Relaxed structures: P21/c Ba2Bi2O5(100) on Pmn21 Cu2CdSiS4(010)

1 cell of Ba2Bi2O5(100) on 1 of Cu2CdSiS4(010), with [001] along [001]; the film is strained by +2.5% and +0.5% in the plane and −0.3% along its normal. The learned potential PET-MAD placed the film on the substrate, for up to three pairs of terminations. DFT then relaxed up to 6 Å on each side of the interface, with the rest of the substrate held and the rest of the film rigid, and the same atoms of each slab alone.

The interface (12 Ba, 12 Bi, 8 Cd, 16 Cu, 30 O, 32 S and 8 Si atoms), relaxed in r2SCAN+rVV10:
118
Lattice="6.2235 0 0 0 7.5793 0 0 0 60.48" pbc="T T F"
S 0.816 1.709 7.118
S 0.82 5.879 7.116
Cu 2.896 1.845 7.858
Cu 2.897 5.731 7.863
S 4.141 7.578 7.866
Si 0.065 0.003 8.137
Cd 0.116 3.796 8.371
S 3.764 3.788 8.527
S 0.582 0.005 10.244
Cd 3.135 0.001 10.276
Si 3.155 3.791 10.583
S 1.025 3.792 10.752
Cu 0.011 1.859 11.433
Cu 0.01 5.728 11.431
S 3.961 2.068 11.563
S 3.96 5.515 11.561
S 0.84 1.698 13.584
S 0.84 5.881 13.584
Cu 3.109 1.911 13.693
Cu 3.109 5.668 13.693
S 4.133 0 14.424
Si 0.042 0 14.609
Cd 0.018 3.79 14.797
S 3.707 3.79 14.868
S 0.595 0 16.678
Cd 3.13 0 16.749
Si 3.154 3.79 16.937
S 1.022 3.79 17.122
Cu 6.221 1.879 17.853
Cu 6.221 5.7 17.853
S 3.952 2.091 17.962
S 3.952 5.488 17.962
S 0.84 1.698 19.999
S 0.84 5.881 19.999
Cu 3.109 1.911 20.108
Cu 3.109 5.668 20.108
S 4.133 0 20.839
Si 0.042 0 21.024
Cd 0.018 3.79 21.212
S 3.707 3.79 21.283
S 0.595 0 23.093
Cd 3.13 0 23.164
Si 3.154 3.79 23.352
S 1.022 3.79 23.537
Cu 6.221 1.879 24.268
Cu 6.221 5.7 24.268
S 3.952 2.091 24.377
S 3.952 5.488 24.377
S 0.827 1.718 26.407
S 0.838 5.857 26.422
Cu 3.093 1.889 26.509
Cu 3.109 5.637 26.529
S 4.138 7.564 27.209
Si 0.049 0 27.418
Cd 0.01 3.795 27.696
S 3.686 3.751 27.691
Cd 3.156 7.478 29.517
S 0.607 7.564 29.481
Si 3.156 3.751 29.775
S 1.015 3.869 30.057
Cu 6.079 1.974 30.228
S 4.039 5.417 30.75
S 3.879 2.021 30.793
Cu 0.074 5.751 30.948
O 0.725 6.533 32.601
Bi 2.794 6.973 33.131
Bi 6.149 1.211 33.232
O 4.754 0.267 34.474
O 1.664 0.756 34.455
O 5.887 2.923 34.463
O 2.808 5.451 34.504
Ba 6.203 5.431 34.834
Ba 3.221 2.926 34.871
Ba 0.084 1.734 36.789
Ba 3.184 6.696 36.788
O 3.474 1.664 37.147
O 0.389 6.756 37.133
O 1.628 4.04 37.215
O 4.725 4.365 37.185
Bi 3.561 3.22 38.496
Bi 0.445 5.211 38.493
O 5.428 2.324 39.402
O 2.309 6.104 39.409
Bi 1.062 1.423 40.315
Bi 4.175 7.009 40.317
O 6.09 0.3 41.628
O 2.983 0.552 41.633
O 1.161 2.992 41.655
O 4.284 5.439 41.654
Ba 4.537 2.89 42.045
Ba 1.418 5.542 42.039
Ba 1.474 1.753 43.957
Ba 4.584 6.677 43.961
O 4.838 1.648 44.349
O 1.733 6.782 44.344
O 3.026 4.087 44.371
O 6.135 4.34 44.363
Bi 4.947 3.22 45.685
Bi 1.83 5.211 45.682
O 0.589 2.324 46.592
O 3.694 6.104 46.599
Bi 2.448 1.423 47.505
Bi 5.56 7.009 47.506
O 1.27 0.226 48.768
O 4.407 0.564 48.833
O 5.678 5.427 48.833
O 2.483 2.951 48.897
Ba 2.823 5.501 49.234
Ba 5.928 2.891 49.272
Ba 5.9 6.712 51.078
Ba 2.937 1.6 51.201
O 4.363 4.013 51.48
O 0.135 1.656 51.56
O 3.243 6.667 51.558
O 1.166 4.641 51.739
Bi 3.063 4.927 52.823
Bi 0.193 3.145 52.979
O 2.207 2.796 53.376

The strained slab of P21/c Ba2Bi2O5(100) alone (12 Ba, 12 Bi and 30 O atoms), relaxed in r2SCAN+rVV10:
54
Lattice="6.2235 0 0 0 7.5793 0 0 0 34.56" pbc="T T F"
O 0.634 6.576 6.912
Bi 2.657 6.913 7.32
Bi 6.01 1.108 7.472
O 1.687 0.836 8.551
O 5.814 2.853 8.744
O 2.711 5.42 8.732
O 4.707 0.185 8.809
Ba 6.153 5.365 9.094
Ba 3.178 2.909 9.216
Ba 0.044 1.69 11.05
Ba 3.171 6.658 11.024
O 0.391 6.713 11.388
O 3.441 1.615 11.452
O 1.604 3.994 11.504
O 4.695 4.331 11.451
Bi 3.543 3.194 12.775
Bi 0.426 5.185 12.772
O 5.409 2.298 13.682
O 2.29 6.078 13.689
Bi 1.044 1.397 14.595
Bi 4.156 6.983 14.597
O 6.071 0.274 15.908
O 2.965 0.527 15.913
O 1.142 2.966 15.935
O 4.266 5.413 15.934
Ba 4.519 2.864 16.325
Ba 1.4 5.516 16.319
Ba 1.456 1.727 18.236
Ba 4.565 6.651 18.241
O 4.82 1.622 18.629
O 6.117 4.314 18.642
O 1.715 6.756 18.624
O 3.007 4.061 18.651
Bi 4.928 3.194 19.965
Bi 1.811 5.185 19.962
O 0.571 2.298 20.872
O 3.676 6.078 20.878
Bi 2.429 1.397 21.785
Bi 5.542 6.983 21.786
O 1.251 0.2 23.047
O 4.388 0.538 23.113
O 5.659 5.402 23.113
O 2.465 2.925 23.176
Ba 2.805 5.475 23.514
Ba 5.91 2.865 23.551
Ba 5.882 6.686 25.357
Ba 2.918 1.574 25.48
O 0.117 1.631 25.84
O 4.344 3.987 25.76
O 3.224 6.641 25.838
O 1.147 4.615 26.018
Bi 3.044 4.901 27.103
Bi 0.174 3.119 27.258
O 2.188 2.77 27.656
